Relaxed structures from a DFT study of C2H4 adsorbed on β-Si3N4(0001) with 6.0 NH2 and 6.0 NH per nm²

They can include metastable forms and reference structures, such as a clean host or a free molecule. Learned potentials proposed many of the starting structures, and made any amorphous part.

A slab (C2H49N69Si45), relaxed in r2SCAN+rVV10 with the first 60 atoms held:
165
Lattice="13.1581 0 0 -6.5791 11.3953 0 0 0 30" pbc="T T F"
H 10.907 0.976 5
H 6.859 1.361 5
H 1.971 1.461 5
H 4.328 4.775 5
H 0.28 5.159 5
H 8.55 5.26 5
H -2.251 8.573 5
H 6.859 8.957 5
H 1.971 9.058 5
H 4.546 1.866 5.36
H -0.657 2.727 5.36
H 9.268 3.005 5.359
H -2.033 5.664 5.36
H 5.922 6.525 5.36
H 2.689 6.803 5.359
H 4.546 9.463 5.36
H -0.657 10.323 5.36
H -3.89 10.602 5.359
N 8.772 0 6.197
Si 10.487 0.212 6.197
Si 7.731 1.379 6.197
Si 1.52 2.207 6.197
N -0.203 2.392 6.197
N 4.609 2.426 6.197
N 8.752 2.779 6.197
N 2.193 3.798 6.197
Si 3.908 4.011 6.197
Si 1.152 5.177 6.197
Si 8.099 6.006 6.197
N -1.97 6.225 6.197
N 6.376 6.191 6.197
N 2.173 6.577 6.197
N -4.386 7.597 6.197
Si -2.672 7.809 6.197
Si 7.731 8.975 6.197
Si 1.52 9.804 6.197
N -0.203 9.989 6.197
N 4.609 10.023 6.197
N -4.406 10.375 6.197
N 4.386 0 7.649
N 10.985 1.02 7.649
N 1.97 1.372 7.649
N 6.782 1.406 7.649
Si 5.059 1.591 7.649
Si -1.152 2.42 7.649
Si 9.251 3.586 7.649
N -2.193 3.799 7.649
N 4.406 4.818 7.649
N 0.203 5.205 7.649
N 8.549 5.171 7.649
Si -1.52 5.389 7.649
Si 5.427 6.218 7.649
Si 2.672 7.384 7.649
N 4.386 7.597 7.649
N -2.173 8.617 7.649
N 1.97 8.969 7.649
N 6.782 9.003 7.649
Si 5.059 9.188 7.649
Si -1.152 10.017 7.649
Si -3.908 11.183 7.649
N 8.772 0 9.132
Si 10.493 0.201 9.102
Si 7.738 1.391 9.102
Si 1.506 2.208 9.102
N -0.219 2.392 9.095
N 4.617 2.413 9.095
N 8.76 2.792 9.095
N 2.193 3.799 9.13
Si 3.914 3.999 9.102
Si 1.159 5.189 9.102
Si 8.085 6.006 9.102
N -1.962 6.212 9.095
N 6.36 6.19 9.094
N 2.181 6.591 9.095
N -4.386 7.597 9.132
Si -2.665 7.797 9.102
Si 7.738 8.987 9.102
Si 1.506 9.805 9.102
N -0.219 9.989 9.095
N 4.617 10.01 9.095
N -4.398 10.389 9.095
N 10.99 1.002 10.557
N 1.952 1.376 10.555
N 6.795 1.421 10.556
Si 5.074 1.588 10.557
Si -1.163 2.408 10.557
Si 9.247 3.602 10.556
N -2.192 3.799 10.649
N 4.412 4.802 10.555
N 0.216 5.218 10.557
N 8.531 5.175 10.557
Si -1.504 5.386 10.557
Si 5.416 6.208 10.555
Si 2.667 7.4 10.557
N 4.386 7.597 10.648
N -2.168 8.6 10.557
N 1.952 8.973 10.557
N 6.795 9.017 10.556
Si 5.075 9.184 10.556
Si -1.163 10.006 10.557
Si -3.913 11.199 10.556
N 4.386 0.001 10.65
N -0.158 2.417 11.939
N 4.559 2.453 11.939
N 8.756 2.724 11.938
N 6.422 6.223 11.937
N -2.016 6.252 11.939
N 2.174 6.523 11.939
N -0.157 10.018 11.938
N 4.563 10.049 11.939
N -4.406 10.323 11.938
Si 10.478 0.226 12.02
Si 7.726 1.361 12.017
Si 1.537 2.209 12.018
Si 3.896 4.029 12.019
Si 1.145 5.161 12.02
Si 8.116 6.008 12.019
Si -2.681 7.825 12.02
Si 7.723 8.96 12.019
Si 1.538 9.805 12.02
N 8.773 -0.001 12.184
N 2.193 3.797 12.18
N -4.386 7.598 12.185
H 4.127 1.82 12.612
H 9.516 2.674 12.617
H -0.496 3.096 12.621
H -2.431 5.619 12.622
H 2.93 6.475 12.622
H 6.085 6.904 12.616
H 4.145 9.416 12.62
H -3.652 10.282 12.622
H -0.497 10.694 12.621
N 10.916 1.129 13.428
N 6.716 1.302 13.419
N 2.102 1.378 13.425
N 4.336 4.934 13.424
N 0.144 5.088 13.428
N 8.675 5.174 13.427
N -2.24 8.728 13.428
N 6.722 8.89 13.427
N 2.099 8.974 13.428
H 6.044 2.052 13.513
H 5.317 5.152 13.529
H 1.777 0.434 13.576
H 11.895 1.336 13.562
H 8.374 4.218 13.552
H -0.52 5.836 13.565
H 1.792 8.021 13.561
H -1.259 8.927 13.56
H 6.053 9.634 13.561
H 10.483 0.806 14.282
H 7.202 1.128 14.288
H 2.076 1.924 14.275
H 3.958 4.555 14.282
H 0.644 4.876 14.28
H 8.608 5.703 14.284
H -2.667 8.396 14.282
H 7.216 8.675 14.282
H 2.034 9.508 14.283
H 4.584 1.266 15.189
H 5.97 3.278 15.556
C 4.466 1.892 16.067
C 5.209 2.972 16.267
H 3.706 1.591 16.781
H 5.085 3.596 17.145

A slab (C2H49N69Si45), relaxed in r2SCAN+rVV10 with the first 60 atoms held:
165
Lattice="13.1581 0 0 -6.5791 11.3953 0 0 0 30" pbc="T T F"
H 10.907 0.976 5
H 6.859 1.361 5
H 1.971 1.461 5
H 4.328 4.775 5
H 0.28 5.159 5
H 8.55 5.26 5
H -2.251 8.573 5
H 6.859 8.957 5
H 1.971 9.058 5
H 4.546 1.866 5.36
H -0.657 2.727 5.36
H 9.268 3.005 5.359
H -2.033 5.664 5.36
H 5.922 6.525 5.36
H 2.689 6.803 5.359
H 4.546 9.463 5.36
H -0.657 10.323 5.36
H -3.89 10.602 5.359
N 8.772 0 6.197
Si 10.487 0.212 6.197
Si 7.731 1.379 6.197
Si 1.52 2.207 6.197
N -0.203 2.392 6.197
N 4.609 2.426 6.197
N 8.752 2.779 6.197
N 2.193 3.798 6.197
Si 3.908 4.011 6.197
Si 1.152 5.177 6.197
Si 8.099 6.006 6.197
N -1.97 6.225 6.197
N 6.376 6.191 6.197
N 2.173 6.577 6.197
N -4.386 7.597 6.197
Si -2.672 7.809 6.197
Si 7.731 8.975 6.197
Si 1.52 9.804 6.197
N -0.203 9.989 6.197
N 4.609 10.023 6.197
N -4.406 10.375 6.197
N 4.386 0 7.649
N 10.985 1.02 7.649
N 1.97 1.372 7.649
N 6.782 1.406 7.649
Si 5.059 1.591 7.649
Si -1.152 2.42 7.649
Si 9.251 3.586 7.649
N -2.193 3.799 7.649
N 4.406 4.818 7.649
N 0.203 5.205 7.649
N 8.549 5.171 7.649
Si -1.52 5.389 7.649
Si 5.427 6.218 7.649
Si 2.672 7.384 7.649
N 4.386 7.597 7.649
N -2.173 8.617 7.649
N 1.97 8.969 7.649
N 6.782 9.003 7.649
Si 5.059 9.188 7.649
Si -1.152 10.017 7.649
Si -3.908 11.183 7.649
N 8.772 0 9.132
Si 10.493 0.2 9.102
Si 7.738 1.39 9.102
Si 1.506 2.208 9.102
N -0.219 2.392 9.095
N 4.617 2.413 9.095
N 8.759 2.792 9.095
N 2.193 3.798 9.131
Si 3.914 3.998 9.102
Si 1.159 5.189 9.102
Si 8.085 6.007 9.102
N -1.962 6.212 9.095
N 6.36 6.19 9.095
N 2.181 6.59 9.095
N -4.386 7.597 9.131
Si -2.665 7.798 9.102
Si 7.738 8.988 9.102
Si 1.506 9.805 9.102
N -0.219 9.988 9.095
N 4.617 10.01 9.095
N -4.398 10.389 9.095
N 4.386 0 10.65
N 10.989 1.004 10.556
N 1.952 1.376 10.556
N 6.794 1.419 10.557
Si 5.075 1.587 10.557
Si -1.164 2.409 10.556
Si 9.246 3.602 10.557
N -2.194 3.799 10.65
N 4.411 4.8 10.556
N 0.215 5.218 10.556
N 8.531 5.175 10.556
Si -1.504 5.386 10.556
Si 5.416 6.205 10.557
Si 2.667 7.399 10.557
N -2.168 8.6 10.557
N 1.953 8.973 10.556
N 6.795 9.017 10.556
Si 5.076 9.184 10.556
Si -1.163 10.005 10.557
Si -3.912 11.199 10.557
N 4.387 7.596 10.652
N -0.159 2.418 11.939
N 4.562 2.452 11.939
N 8.751 2.726 11.939
N 6.424 6.217 11.94
N -2.015 6.253 11.938
N 2.172 6.523 11.939
N -0.156 10.015 11.94
N 4.559 10.051 11.936
N -4.405 10.322 11.938
Si 10.475 0.229 12.019
Si 7.722 1.363 12.02
Si 1.536 2.208 12.02
Si 3.895 4.024 12.019
Si 1.143 5.16 12.019
Si 8.119 6.008 12.019
Si -2.681 7.825 12.02
Si 7.724 8.961 12.02
Si 1.539 9.806 12.018
N 8.771 0.001 12.185
N 2.191 3.798 12.182
N -4.386 7.597 12.186
H 4.146 1.819 12.621
H 9.506 2.684 12.623
H -0.499 3.095 12.622
H -2.429 5.618 12.619
H 2.934 6.469 12.615
H 6.088 6.906 12.612
H 4.141 9.419 12.618
H -3.65 10.281 12.622
H -0.496 10.693 12.621
N 10.916 1.129 13.428
N 6.721 1.293 13.428
N 2.098 1.377 13.428
N 4.332 4.935 13.417
N 0.143 5.091 13.427
N 8.684 5.179 13.426
N -2.243 8.727 13.428
N 6.715 8.89 13.418
N 2.102 8.971 13.428
H 1.783 0.428 13.568
H 11.896 1.331 13.561
H 6.054 2.04 13.563
H 8.372 4.233 13.587
H 5.308 5.152 13.554
H -0.521 5.84 13.563
H 1.781 8.021 13.553
H -1.264 8.932 13.568
H 6.046 9.635 13.554
H 10.487 0.801 14.282
H 7.218 1.082 14.283
H 2.045 1.916 14.281
H 3.891 4.659 14.283
H 0.639 4.876 14.281
H 8.7 5.724 14.275
H -2.687 8.421 14.282
H 7.174 8.643 14.283
H 2.012 9.505 14.282
H 4.509 7.667 14.961
H 6.543 6.324 15.243
C 4.84 7.342 15.942
C 5.939 6.618 16.096
H 4.231 7.632 16.791
H 6.275 6.284 17.072

A slab (C2H49N69Si45), relaxed in r2SCAN+rVV10 with the first 60 atoms held:
165
Lattice="13.1581 0 0 -6.5791 11.3953 0 0 0 30" pbc="T T F"
H 10.907 0.976 5
H 6.859 1.361 5
H 1.971 1.461 5
H 4.328 4.775 5
H 0.28 5.159 5
H 8.55 5.26 5
H -2.251 8.573 5
H 6.859 8.957 5
H 1.971 9.058 5
H 4.546 1.866 5.36
H -0.657 2.727 5.36
H 9.268 3.005 5.359
H -2.033 5.664 5.36
H 5.922 6.525 5.36
H 2.689 6.803 5.359
H 4.546 9.463 5.36
H -0.657 10.323 5.36
H -3.89 10.602 5.359
N 8.772 0 6.197
Si 10.487 0.212 6.197
Si 7.731 1.379 6.197
Si 1.52 2.207 6.197
N -0.203 2.392 6.197
N 4.609 2.426 6.197
N 8.752 2.779 6.197
N 2.193 3.798 6.197
Si 3.908 4.011 6.197
Si 1.152 5.177 6.197
Si 8.099 6.006 6.197
N -1.97 6.225 6.197
N 6.376 6.191 6.197
N 2.173 6.577 6.197
N -4.386 7.597 6.197
Si -2.672 7.809 6.197
Si 7.731 8.975 6.197
Si 1.52 9.804 6.197
N -0.203 9.989 6.197
N 4.609 10.023 6.197
N -4.406 10.375 6.197
N 4.386 0 7.649
N 10.985 1.02 7.649
N 1.97 1.372 7.649
N 6.782 1.406 7.649
Si 5.059 1.591 7.649
Si -1.152 2.42 7.649
Si 9.251 3.586 7.649
N -2.193 3.799 7.649
N 4.406 4.818 7.649
N 0.203 5.205 7.649
N 8.549 5.171 7.649
Si -1.52 5.389 7.649
Si 5.427 6.218 7.649
Si 2.672 7.384 7.649
N 4.386 7.597 7.649
N -2.173 8.617 7.649
N 1.97 8.969 7.649
N 6.782 9.003 7.649
Si 5.059 9.188 7.649
Si -1.152 10.017 7.649
Si -3.908 11.183 7.649
N 8.772 0 9.131
Si 10.493 0.2 9.102
Si 7.738 1.39 9.101
Si 1.506 2.208 9.102
N -0.219 2.391 9.095
N 4.617 2.413 9.095
N 8.76 2.792 9.095
N 2.192 3.798 9.132
Si 3.913 3.999 9.102
Si 1.159 5.189 9.102
Si 8.085 6.007 9.102
N -1.962 6.211 9.095
N 6.36 6.19 9.095
N 2.181 6.59 9.095
N -4.386 7.597 9.132
Si -2.665 7.797 9.101
Si 7.737 8.987 9.102
Si 1.506 9.805 9.102
N -0.219 9.989 9.095
N 4.617 10.01 9.095
N -4.399 10.389 9.095
N 10.989 1.002 10.557
N 1.953 1.376 10.557
N 6.795 1.421 10.555
Si 5.076 1.588 10.556
Si -1.163 2.407 10.557
Si 9.246 3.602 10.556
N -2.193 3.798 10.649
N 4.41 4.802 10.556
N 0.215 5.219 10.557
N 8.531 5.175 10.556
Si -1.504 5.385 10.556
Si 5.415 6.207 10.556
Si 2.667 7.4 10.556
N 4.386 7.597 10.649
N -2.168 8.6 10.556
N 1.952 8.972 10.556
N 6.794 9.017 10.557
Si 5.074 9.185 10.557
Si -1.163 10.006 10.556
Si -3.912 11.199 10.557
N 4.386 0.001 10.65
N -0.157 2.418 11.939
N 4.563 2.455 11.937
N 8.752 2.727 11.938
N -2.02 6.249 11.938
N 6.42 6.217 11.939
N 2.175 6.522 11.938
N -0.157 10.019 11.939
N 4.56 10.049 11.939
N -4.405 10.321 11.938
Si 10.475 0.227 12.02
Si 7.723 1.365 12.019
Si 1.538 2.209 12.02
Si 3.897 4.026 12.019
Si 1.144 5.161 12.02
Si 8.115 6.006 12.019
Si -2.685 7.822 12.016
Si 7.722 8.96 12.02
Si 1.538 9.806 12.019
N 8.77 0.001 12.181
N 2.193 3.798 12.185
N 8.77 7.596 12.184
H 4.154 1.822 12.623
H 9.507 2.682 12.622
H -0.497 3.094 12.622
H -2.441 5.616 12.618
H 2.933 6.476 12.619
H 6.081 6.895 12.621
H 4.143 9.418 12.623
H -3.649 10.276 12.62
H -0.49 10.709 12.613
N 10.912 1.13 13.428
N 6.721 1.294 13.422
N 2.1 1.375 13.429
N 4.337 4.928 13.428
N 0.142 5.093 13.427
N 8.677 5.176 13.428
N -2.233 8.728 13.419
N 6.722 8.89 13.428
N 2.098 8.975 13.428
H 1.792 8.019 13.544
H -1.249 8.938 13.517
H 1.778 0.426 13.559
H 11.892 1.331 13.567
H 6.067 2.046 13.581
H 8.366 4.224 13.563
H 5.316 5.133 13.563
H -0.532 5.834 13.555
H 6.052 9.633 13.562
H 10.473 0.81 14.28
H 7.185 1.007 14.272
H 2.021 1.91 14.283
H 3.902 4.608 14.282
H 0.635 4.885 14.284
H 8.613 5.712 14.282
H -2.63 8.394 14.287
H 7.217 8.678 14.283
H 1.979 9.502 14.283
H -1.563 10.769 15.099
H -0.259 8.743 15.64
C -0.919 10.718 15.97
C -0.216 9.631 16.261
H 5.709 0.209 16.594
H 0.43 9.586 17.13

A slab (C2H49N69Si45), relaxed in r2SCAN+rVV10 with the first 60 atoms held:
165
Lattice="13.1581 0 0 -6.5791 11.3953 0 0 0 30" pbc="T T F"
H 10.907 0.976 5
H 6.859 1.361 5
H 1.971 1.461 5
H 4.328 4.775 5
H 0.28 5.159 5
H 8.55 5.26 5
H -2.251 8.573 5
H 6.859 8.957 5
H 1.971 9.058 5
H 4.546 1.866 5.36
H -0.657 2.727 5.36
H 9.268 3.005 5.359
H -2.033 5.664 5.36
H 5.922 6.525 5.36
H 2.689 6.803 5.359
H 4.546 9.463 5.36
H -0.657 10.323 5.36
H -3.89 10.602 5.359
N 8.772 0 6.197
Si 10.487 0.212 6.197
Si 7.731 1.379 6.197
Si 1.52 2.207 6.197
N -0.203 2.392 6.197
N 4.609 2.426 6.197
N 8.752 2.779 6.197
N 2.193 3.798 6.197
Si 3.908 4.011 6.197
Si 1.152 5.177 6.197
Si 8.099 6.006 6.197
N -1.97 6.225 6.197
N 6.376 6.191 6.197
N 2.173 6.577 6.197
N -4.386 7.597 6.197
Si -2.672 7.809 6.197
Si 7.731 8.975 6.197
Si 1.52 9.804 6.197
N -0.203 9.989 6.197
N 4.609 10.023 6.197
N -4.406 10.375 6.197
N 4.386 0 7.649
N 10.985 1.02 7.649
N 1.97 1.372 7.649
N 6.782 1.406 7.649
Si 5.059 1.591 7.649
Si -1.152 2.42 7.649
Si 9.251 3.586 7.649
N -2.193 3.799 7.649
N 4.406 4.818 7.649
N 0.203 5.205 7.649
N 8.549 5.171 7.649
Si -1.52 5.389 7.649
Si 5.427 6.218 7.649
Si 2.672 7.384 7.649
N 4.386 7.597 7.649
N -2.173 8.617 7.649
N 1.97 8.969 7.649
N 6.782 9.003 7.649
Si 5.059 9.188 7.649
Si -1.152 10.017 7.649
Si -3.908 11.183 7.649
N 8.772 0 9.131
Si 10.493 0.201 9.102
Si 7.738 1.39 9.102
Si 1.506 2.208 9.102
N -0.219 2.392 9.095
N 4.617 2.413 9.095
N 8.76 2.792 9.095
N 2.193 3.799 9.13
Si 3.914 3.998 9.102
Si 1.159 5.189 9.102
Si 8.085 6.007 9.102
N -1.962 6.212 9.095
N 6.36 6.19 9.095
N 2.181 6.591 9.095
N -4.386 7.597 9.131
Si -2.665 7.797 9.102
Si 7.738 8.987 9.102
Si 1.506 9.805 9.101
N -0.219 9.989 9.095
N 4.617 10.01 9.095
N -4.399 10.39 9.095
N 4.385 0 10.649
N 10.991 1.003 10.557
N 1.952 1.377 10.557
N 6.795 1.42 10.556
Si 5.075 1.587 10.556
Si -1.162 2.409 10.557
Si 9.247 3.602 10.556
N -2.192 3.799 10.649
N 4.412 4.8 10.555
N 0.216 5.219 10.557
N 8.533 5.176 10.556
Si -1.504 5.386 10.557
Si 5.416 6.205 10.556
Si 2.668 7.4 10.556
N -2.168 8.599 10.557
N 1.952 8.973 10.556
N 6.794 9.016 10.557
Si 5.075 9.184 10.556
Si -1.164 10.006 10.556
Si -3.913 11.199 10.557
N 4.386 7.596 10.65
N -0.156 2.421 11.939
N 4.564 2.452 11.938
N 8.753 2.726 11.938
N 6.424 6.217 11.936
N -2.017 6.251 11.939
N 2.176 6.523 11.94
N -0.158 10.02 11.938
N 4.561 10.05 11.938
N -4.407 10.322 11.939
Si 10.477 0.228 12.02
Si 7.723 1.365 12.019
Si 1.539 2.211 12.02
Si 3.9 4.024 12.019
Si 1.145 5.161 12.02
Si 8.118 6.007 12.019
Si -2.681 7.824 12.02
Si 7.723 8.959 12.019
Si 1.537 9.81 12.016
N 8.772 0.002 12.183
N 2.195 3.8 12.182
N -4.386 7.597 12.185
H 4.149 1.821 12.622
H 9.509 2.682 12.621
H -0.495 3.097 12.623
H -2.435 5.618 12.62
H 2.941 6.466 12.613
H 6.08 6.886 12.623
H 4.144 9.418 12.62
H -3.651 10.279 12.622
H -0.496 10.701 12.617
N 10.917 1.129 13.428
N 6.723 1.294 13.428
N 2.102 1.38 13.428
N 4.342 4.927 13.419
N 0.146 5.092 13.43
N 8.678 5.176 13.428
N -2.24 8.726 13.427
N 6.719 8.89 13.429
N 2.094 8.967 13.42
H 1.783 8.01 13.519
H 1.786 0.432 13.569
H 11.896 1.337 13.561
H 6.055 2.039 13.564
H 8.366 4.225 13.563
H 5.318 5.122 13.582
H -0.526 5.836 13.554
H -1.261 8.938 13.556
H 6.06 9.645 13.558
H 10.486 0.806 14.283
H 7.219 1.08 14.282
H 2.051 1.92 14.28
H 3.85 4.699 14.271
H 0.657 4.911 14.284
H 8.618 5.712 14.282
H -2.667 8.403 14.284
H 7.224 8.693 14.282
H 2.001 9.479 14.286
H 3.697 7.495 15.019
H 1.343 7.16 15.68
C 3.428 6.946 15.913
C 2.163 6.762 16.268
H 4.242 6.543 16.505
H 1.894 6.207 17.16
